Relaxed structures: amorphous Sn63Ge27Zn10 oxide

A learned potential made each cell by melting and quenching, and DFT then relaxed it at 0 K.

A cell of the glass, with its volume free (Ge9O66Sn22Zn4), relaxed in r2SCAN+rVV10:
101
Lattice="10.9241 0 0 0 10.9241 0 0 0 10.9241" pbc="T T T"
Zn 10.326 7.17 0.032
O 6.384 3.226 0.158
Sn 4.314 10.652 0.173
O 0.354 2.642 0.264
Sn 7.433 4.984 0.346
O 5.084 8.767 0.271
O 3.4 1.503 0.42
Ge 0.887 4.313 0.443
O 2.586 4.333 0.542
Zn 1.531 0.982 0.837
O 2.438 10.017 0.773
O 8.023 1.271 0.892
O 8.761 6.49 1.066
Sn 6.852 9.164 1.24
O 0.399 8.37 1.253
Sn 9.752 2.023 1.392
O 8.935 3.966 1.433
O 10.713 0.303 1.466
O 4.117 6.554 1.621
O 5.806 10.855 1.624
Sn 2.351 8.189 1.801
Sn 6.311 1.907 1.901
O 4.699 3.179 1.949
O 6.647 5.243 2.212
Zn 10.134 9.57 2.155
O 0.362 4.81 2.281
Ge 9.495 5.548 2.408
O 1.808 2.05 2.705
Ge 5.476 6.377 2.72
O 8.283 9.496 2.691
O 6.214 8.04 2.839
O 3.501 9 3.165
O 10.142 2.128 3.324
O 2.012 6.913 3.353
O 10.059 6.947 3.412
Sn 3.601 2.608 3.544
O 4.96 1.127 3.599
O 7.41 2.23 3.568
Ge 1.431 5.327 3.648
O 2.851 4.419 3.984
O 8.821 4.876 3.979
Ge 0.846 1.649 4.162
O 4.898 6.312 4.354
Sn 7.228 8.948 4.407
O 0.607 10.848 4.37
Sn 9.001 3.047 4.67
Sn 3.354 7.847 4.787
O 5.045 3.316 4.999
Sn 6.181 1.493 5.135
O 2.448 1.808 5.101
O 0.511 5.312 5.15
Sn 9.56 6.403 5.302
O 7.791 7.334 5.287
O 7.164 10.668 5.253
O 1.581 8.553 5.447
O 10.893 2.657 5.49
O 4.763 8.866 5.83
Sn 4.406 4.961 5.926
Ge 1.16 10.14 5.917
O 7.793 2.425 6.105
O 3.197 6.47 6.248
O 9.399 4.584 6.55
O 4.918 1.157 6.715
O 10.314 7.552 6.698
O 2.866 3.845 6.804
Sn 0.788 4.096 6.815
O 10.718 10.505 6.941
O 2.597 10.727 6.865
Sn 2.934 1.827 7.097
O 6.217 5.082 7.057
Sn 4.061 9.135 7.64
Sn 8.012 3.663 7.739
O 1.052 2.301 7.855
Ge 0.628 7.265 7.878
O 7.713 8.01 8.045
O 0.943 5.57 8.09
O 2.084 8.33 8.061
O 5.98 10.189 8.143
Sn 10.485 0.913 8.372
Ge 5.483 1.12 8.455
O 6.707 2.377 8.486
Sn 6.566 6.462 8.488
O 4.799 7.477 8.603
O 8.585 0.04 8.686
O 3.98 2.112 8.839
O 9.359 2.525 8.821
Ge 7.56 9.546 8.852
O 7.917 5.045 9.202
O 10.883 8.1 9.35
O 3.472 10.098 9.297
O 0.723 0.136 9.766
O 4.567 4.98 9.767
Zn 7.801 1.51 9.918
Sn 1.589 9.274 9.872
O 5.826 0.719 10.166
O 10.826 5.386 10.544
Sn 4.359 6.833 10.541
O 6.441 6.636 10.566
O 7.951 9.223 10.562
Sn 4.187 3.294 10.766
O 2.489 7.555 10.759

A cell of the glass, with its volume free (Ge10O67Sn22Zn3), relaxed in r2SCAN+rVV10:
102
Lattice="10.887 0 0 0 10.887 0 0 0 10.887" pbc="T T T"
O 8.421 0.309 0.109
Sn 8.531 5.317 0.226
O 0.307 4.621 0.412
Ge 10.469 8.15 0.478
Sn 5.178 1.408 0.687
O 3.908 5.821 0.729
Sn 5.787 6.818 0.776
Ge 8.583 1.833 0.908
O 7.098 8.544 0.897
O 9.649 6.787 1.107
O 5.252 10.478 1.282
O 1.867 7.116 1.427
O 10.237 1.895 1.565
O 7.226 5.883 1.811
O 10.593 9.327 1.777
O 7.159 2.029 1.924
O 2.236 3.759 1.882
Zn 0.336 0.248 1.979
O 4.692 2.736 2.032
O 9.152 4.363 2.128
Ge 2.67 5.625 2.077
Sn 0.151 3.761 2.217
O 5.07 7.86 2.342
O 2.045 1.121 2.571
Ge 3.146 2.525 2.755
Sn 6.169 9.628 2.785
O 8.033 10.283 2.869
O 0.999 5.543 2.963
O 3.791 5.443 3.416
Sn 8.409 5.713 3.464
Sn 9.518 9.273 3.738
O 8.198 7.643 3.772
O 5.623 0.728 3.851
Sn 6.959 2.294 3.9
O 10.853 10.863 3.958
O 0.396 2.954 4.085
Sn 4.443 7.169 4.18
Ge 0.886 6.688 4.32
O 7.483 4.21 4.389
O 2.52 7.735 4.385
O 3.196 2.357 4.51
Sn 1.423 1.128 4.616
O 0.023 8.141 4.56
O 5.467 8.93 4.603
O 10.05 5.514 4.687
O 8.506 1.565 4.833
O 6.002 6.306 5.084
Zn 7.138 8.126 5.393
Sn 4.584 1.089 5.543
O 5.729 2.859 5.495
O 1.578 5.539 5.475
O 8.579 9.512 5.546
O 2.893 10.787 5.453
Sn 10.868 4.024 5.809
Zn 2.603 8.965 5.957
Sn 6.398 4.697 6.188
Sn 8.377 0.368 6.357
O 1.239 2.083 6.366
O 6.167 0.12 6.523
O 8.156 5.437 6.849
O 3.914 7.505 6.756
O 9.694 2.798 6.936
O 3.476 4.403 6.971
Sn 2.337 6.123 7.246
O 7.08 7.959 7.32
O 1.538 8.098 7.343
O 10.236 10.68 7.389
O 4.213 1.643 7.534
O 0.61 4.862 7.549
O 9.79 7.503 7.596
O 5.56 5.82 7.931
Sn 0.484 1.356 8.043
Ge 8.303 6.742 8.033
O 7.929 1.149 8.136
Ge 3.42 3.117 8.138
O 6.706 3.565 8.071
Sn 5.308 8.013 8.16
Sn 0.001 8.927 8.341
O 4.293 9.94 8.401
Sn 5.909 0.545 8.464
Sn 8.603 3.031 8.644
O 1.458 10.615 8.844
O 1.871 2.744 8.879
Ge 5.694 4.58 9.173
O 9.411 4.897 9.24
O 6.694 9.707 9.241
O 2.234 5.815 9.256
O 10.387 2.336 9.448
Sn 0.559 4.291 9.439
O 4.274 3.671 9.568
O 7.804 6.845 9.719
Ge 3.067 10.43 9.664
O 6.213 1.736 9.985
O 4.756 7.495 9.976
O 0.724 7.92 10.023
O 9.465 9.054 10.078
O 3.567 1.05 10.353
Sn 2.728 7.276 10.569
Ge 7.816 9.593 10.583
O 8.299 3.192 10.704
O 6.377 5.011 10.684
O 2.858 9.238 10.862

A cell of the glass, with its volume free (Ge9O65Sn22Zn3), relaxed in r2SCAN+rVV10:
99
Lattice="10.7284 0 0 0 10.7284 0 0 0 10.7284" pbc="T T T"
O 2.689 5.507 0
O 1.266 8.458 0.025
O 8.974 4.18 0.091
Ge 8.278 2.615 0.317
Sn 7.496 8.249 0.32
O 4.398 3.067 0.493
O 1.744 2.876 0.667
O 9.581 1.575 0.825
O 4.09 8.868 0.938
O 5.519 0.399 1.047
O 0.335 5.591 1.033
O 5.608 5.657 1.073
Ge 1.727 4.552 1.191
O 8.368 9.953 1.235
Zn 0.676 1.277 1.272
O 9.21 7.487 1.48
O 7.259 2.506 1.721
Sn 2.251 9.01 1.668
O 6.486 8.056 2.037
Sn 5.267 2.068 2.089
O 0.445 9.886 2.078
Ge 9.612 9.114 2.196
Sn 5.184 9.64 2.439
O 7.949 5.026 2.453
Sn 9.785 5.792 2.549
O 2.63 7.346 2.592
O 3.091 10.56 2.668
Sn 6.234 6.082 2.856
O 2.007 4.591 2.999
O 1.029 1.596 3.205
O 10.068 3.803 3.177
O 3.674 2.335 3.439
Sn 8.07 3.138 3.505
O 5.993 3.464 3.505
O 5.671 0.565 3.561
O 4.595 5.628 3.941
O 9.303 8.802 3.873
Ge 2.531 0.971 3.975
O 0.244 6.62 3.967
O 8.468 1.331 4.228
Sn 2.643 6.323 4.194
Sn 0.931 3.376 4.343
O 7.505 6.729 4.265
O 5.242 8.821 4.358
Sn 4.531 3.594 4.857
Ge 10.502 8.096 5.055
O 1.399 8.737 5.055
O 8.137 4.161 5.189
O 3.215 10.588 5.241
O 2.057 2.113 5.406
O 2.805 4.617 5.47
Sn 6.814 8.028 5.488
Sn 5.206 10.717 5.47
O 7.068 10.063 5.821
Sn 8.696 0.484 6.03
O 0.068 4.311 5.97
O 3.07 7.112 6.034
O 5.059 1.909 6.053
O 9.764 9.432 6.138
O 10.117 1.922 6.3
Ge 8.99 3.321 6.424
O 10.08 6.998 6.457
O 5.299 4.353 6.561
Sn 2.682 9.065 6.625
O 5.629 6.914 6.655
O 7.645 2.213 7.036
Zn 1.229 1.65 7.118
O 4.705 9.466 7.121
Sn 3.759 5.554 7.212
Ge 10.711 5.564 7.283
O 7.773 8.038 7.399
O 1.787 10.594 7.609
O 9.156 4.513 7.716
Sn 5.809 2.754 7.841
O 1.711 5.73 7.892
Ge 9.349 8.847 7.872
O 8.946 10.641 8.023
Sn 5.778 7.963 8.32
O 0.324 8.562 8.371
O 1.453 2.677 8.632
O 3.925 3.932 8.675
O 2.701 8.419 8.667
O 4.744 1.424 8.893
O 4.482 6.472 8.925
O 10.254 6.127 9.048
O 6.556 4.158 9.218
Ge 1.52 9.845 9.262
Sn 8.325 5.263 9.358
Sn 1.42 6.901 9.547
Sn 2.99 2.239 9.719
O 7.134 6.757 9.749
O 8.909 8.852 9.731
O 7.673 1.579 9.78
O 6.137 9.203 9.798
Sn 9.082 0.145 10.064
O 0.326 0.179 10.084
Zn 4.705 10.484 10.128
O 2.782 0.181 10.216
Sn 4.773 4.907 10.264

A cell of the glass, with its volume free (Ge9O64Sn21Zn4), relaxed in r2SCAN+rVV10:
98
Lattice="10.6018 0 0 0 10.6018 0 0 0 10.6018" pbc="T T T"
Ge 2.397 0.305 0.014
O 3.716 4.882 0.103
O 8.833 4.523 0.3
Ge 10.499 3.963 0.369
O 6.61 9.716 0.37
O 9.529 9.796 0.453
Ge 4.963 9.27 0.601
O 10.359 2.309 0.948
Sn 7.773 0.366 1.327
O 6.315 7.037 1.345
O 8.765 7.058 1.343
O 7.282 2.436 1.442
Sn 2.906 3.54 1.366
O 1.171 4.598 1.384
Sn 10.484 8.126 1.452
O 1.846 0.205 1.659
O 4.544 2.566 1.72
Zn 5.039 5.619 1.655
O 1.98 7.84 1.735
O 4.41 9.302 2.326
O 3.408 5.08 2.668
Ge 7.48 7.39 2.654
O 8.076 9.064 2.736
O 6.236 0.527 2.795
O 9.039 0.814 2.792
Sn 10.601 2.02 2.887
O 1.975 2.51 3.007
Sn 6.046 2.806 3.043
O 10.57 6.523 2.997
Sn 2.423 9.384 2.99
Sn 1.947 6.27 3.096
O 0.283 9.251 3.104
O 6 4.908 3.291
O 6 7.895 3.837
Ge 5.958 9.736 3.847
O 10.117 3.626 3.908
O 8.039 6.411 4.091
O 2.794 7.803 4.234
Sn 9.312 9.946 4.178
Ge 2.916 1.9 4.363
O 4.492 2.682 4.428
O 2.758 0.163 4.472
O 7.278 2.529 4.538
Sn 9.859 5.503 4.627
O 0.049 0.901 4.746
O 1.374 5.687 5.025
Sn 6.062 6.131 5.021
O 7.434 10.009 4.966
O 5.096 10.367 5.292
O 4.027 5.668 5.563
Zn 9.936 2.446 5.692
O 9.708 8.896 5.794
O 2.531 2.617 5.913
O 8.738 4.246 5.972
Sn 2.477 7.037 6.148
O 6.148 4.469 6.199
Ge 7.324 3.09 6.264
Sn 4.256 3.725 6.251
O 9.902 6.367 6.483
O 1.879 9.085 6.476
O 6.792 7.329 6.582
Sn 3.612 10.027 6.601
Sn 6.808 0.28 6.652
O 8.354 1.618 6.656
Zn 0.341 10.155 6.652
O 4.147 8.059 6.8
O 5.793 2.085 6.885
O 0.436 3.464 6.913
Sn 8.671 7.815 7.32
Sn 9.685 4.675 7.801
O 8.107 9.819 7.804
O 3.071 0.914 7.859
O 5.359 10.066 7.897
O 0.223 0.91 8.102
O 3.414 3.738 8.111
O 1.866 6.798 8.064
Sn 1.686 2.479 8.159
O 7.983 3.642 8.293
O 5.019 5.781 8.252
Sn 5.424 7.74 8.3
O 10.278 8.749 8.359
O 9.008 6.261 8.785
Zn 4.777 1.164 8.877
O 7.207 7.838 9.145
Ge 1.122 7.972 9.115
Sn 9.432 10.512 9.173
O 0.41 3.931 9.294
Ge 4.723 4.472 9.344
O 5.477 2.816 9.493
O 1.741 9.567 9.681
O 8.131 1.204 9.989
Sn 7.4 3.125 10.148
O 4.439 8.05 10.063
O 2.228 2.045 10.195
O 6.342 4.908 10.436
Sn 7.743 6.364 10.375
O 0.404 7.107 10.428
O 4.152 0.154 10.534

A cell of the glass, with its volume free (Ge10O67Sn22Zn3), relaxed in r2SCAN+rVV10:
102
Lattice="10.934 0 0 0 10.934 0 0 0 10.934" pbc="T T T"
Sn 3.757 2.248 0.022
O 8.083 3 0.229
Sn 9.871 9.059 0.24
O 0.443 10.379 0.288
O 4.706 6.541 0.495
O 5.574 2.768 0.658
O 10.012 5.181 0.682
Sn 6.339 7.777 0.739
O 0.124 2.225 0.847
O 2.036 6.069 0.94
O 3.319 0.687 1.137
Ge 6.886 1.722 1.169
O 0.011 7.704 1.306
O 8.166 8.982 1.29
Sn 9.521 3.542 1.513
O 2.646 3.293 1.569
Sn 3.71 5.103 1.6
O 2.977 8.754 1.572
Sn 4.397 10.164 1.825
O 8.505 1.512 2.089
Ge 1.258 2.419 2.22
O 7.289 6.698 2.261
Sn 1.672 7.574 2.337
O 5.799 8.842 2.423
O 5.945 0.849 2.501
O 5.218 4.556 2.708
O 10.061 10.214 2.875
O 0.074 3.553 3.013
O 8.33 4.051 3.055
O 1.301 0.984 3.204
Sn 7.67 8.588 3.244
O 2.695 6.16 3.369
Ge 8.982 0.567 3.514
Sn 6.651 5.403 3.778
O 4.006 10.418 3.833
O 3.459 2.252 4.113
O 1.167 8.285 4.15
O 7.762 10.428 4.227
Sn 5.225 1.41 4.281
Ge 10.697 9.328 4.319
O 9.393 8.089 4.407
Sn 9.685 3.941 4.638
Ge 2.157 1.277 4.748
O 9.345 1.845 4.688
O 6.838 7.482 4.719
O 5.838 3.079 5.211
O 8.214 5.274 5.157
O 0.125 5.324 5.292
O 5.167 5.501 5.29
Sn 2.055 6.078 5.264
O 10.914 10.68 5.327
O 1.115 2.308 5.683
Sn 4.142 9.655 5.719
O 5.559 0.195 5.803
O 2.859 4.42 5.868
O 2.62 0.05 5.969
Sn 8.385 7.114 5.999
O 3.205 7.773 6.04
Ge 4.462 3.77 6.219
Zn 7.237 10.462 6.432
Sn 10.504 1.416 6.52
O 9.892 3.405 6.647
O 5.492 8.666 6.817
Sn 5.113 6.703 6.863
O 3.894 2.234 6.96
O 8.319 8.868 6.985
O 8.993 0.34 7.146
O 1.43 6.442 7.153
O 0.136 8.951 7.329
O 7.028 6.482 7.39
Sn 10.833 5.021 7.499
O 9.59 6.567 7.476
O 4.867 4.757 7.754
Ge 9.598 9.721 7.845
Sn 1.885 8.255 7.878
O 0.802 0.656 8.032
Sn 2.882 0.92 8.006
O 3.237 9.778 8.098
O 6.549 10.514 8.298
O 7.029 2.416 8.617
O 4.415 6.982 8.828
O 9.007 4.609 8.891
Zn 5.586 8.976 8.91
Sn 8.107 6.39 9.096
O 9.87 2.113 9.154
O 0.815 4.818 9.216
Ge 6.308 0.946 9.271
O 4.552 1.176 9.373
Ge 8.436 3.066 9.412
Ge 4.948 5.348 9.536
O 9.438 10.149 9.521
O 2.15 1.831 9.758
O 1.687 7.743 9.783
O 7.088 7.949 9.84
O 6.633 5.244 9.968
O 9.743 7.348 9.98
Sn 0.289 1.005 10.051
O 3.826 4.32 10.47
Sn 0.424 6.194 10.6
Zn 3.383 7.982 10.684
O 6.957 0.488 10.853
O 4.97 9.216 10.861

A cell of the glass, with its volume free (Ge9O66Sn22Zn4), relaxed in r2SCAN+rVV10:
101
Lattice="10.8076 0 0 0 10.8076 0 0 0 10.8076" pbc="T T T"
Zn 9.24 9.964 0.239
Sn 5.79 8.823 0.278
O 1.059 1.164 0.386
Sn 9.718 2.075 0.371
O 5.709 4.431 0.474
O 5.427 1.062 0.646
O 3.849 9.037 0.696
Sn 2.051 10.06 0.711
Ge 6.313 2.699 0.763
O 7.343 9.855 0.897
Ge 9.922 6.62 1.032
O 8.029 2.816 1.344
O 8.72 5.41 1.329
O 4.063 6.358 1.306
O 2.626 3.405 1.395
Sn 2.354 5.326 1.539
O 9.242 8.169 1.472
O 9.64 0.551 1.713
O 0.658 6.291 1.721
Sn 6.131 5.835 1.909
O 2.897 0.637 2.049
O 10.543 3.155 2.019
O 6.25 7.798 2.123
Sn 1.461 2.08 2.21
O 1.718 8.819 2.333
O 5.359 2.749 2.42
Zn 3.788 8.136 2.415
Ge 8.961 4.053 2.587
Sn 7.842 8.943 2.793
Sn 4.761 0.876 2.88
O 7.28 4.616 3.062
O 5.089 9.78 3.16
O 5.027 5.299 3.501
O 2.367 5.269 3.575
O 10.014 9.64 3.724
Sn 9.471 0.807 3.752
Ge 0.744 8.815 3.818
O 7.67 10.664 3.789
O 8.726 2.711 3.89
O 0.729 1.274 3.957
O 9.73 5.006 3.97
O 7.968 7.452 4.089
Sn 5.943 3.647 4.254
O 3.7 7.757 4.252
O 5.963 1.666 4.539
O 0.078 7.303 4.543
Zn 0.789 5.388 4.611
O 3.615 0.545 4.698
Sn 3.793 5.875 4.99
O 1.828 9.45 5.01
Sn 4.278 9.432 5.12
Ge 9.229 7.3 5.258
O 4.333 3.87 5.516
Sn 9.088 3.871 5.602
Sn 1.802 0.527 5.671
O 0.345 3.636 5.706
O 8.853 1.211 5.8
Sn 6.917 0.55 5.874
O 7.072 4.108 5.892
O 6.067 9.605 5.92
O 2.179 6.162 6.136
O 5.312 6.591 6.055
O 9.191 8.689 6.344
O 8.877 5.929 6.351
O 2.454 2.159 6.616
O 0.293 0.091 6.873
O 3.431 9.885 6.968
Sn 6.714 5.844 7.181
O 5.716 1.583 7.305
Sn 4.257 3.07 7.346
Ge 1.182 3.427 7.263
O 9.114 3.146 7.542
Ge 8.069 8.925 7.667
O 7.79 10.698 7.725
Sn 9.69 1.146 7.761
O 2.664 4.221 7.874
O 0.366 5.051 7.943
O 6.869 7.756 7.92
Sn 2.083 6.196 8.134
O 1.076 7.927 8.173
O 5.148 4.798 8.267
O 0.593 2.264 8.468
Ge 3.635 9.256 8.568
O 3.724 7.486 8.71
O 7.673 5.327 8.836
Sn 9.465 4.713 8.9
O 3.901 2.08 9.127
O 9.152 8.935 9.115
Sn 5.619 1.034 9.308
O 5.291 9.817 9.261
Ge 10.711 8.19 9.38
Zn 2.075 1.524 9.456
O 2.571 10.32 9.532
O 9.374 0.774 9.721
O 6.883 2.423 9.856
Sn 4.624 5.731 9.982
O 10.188 6.598 10.048
O 2.607 5.566 10.129
O 10.207 3.786 10.392
O 6.093 6.95 10.511
O 0.38 9.185 10.739
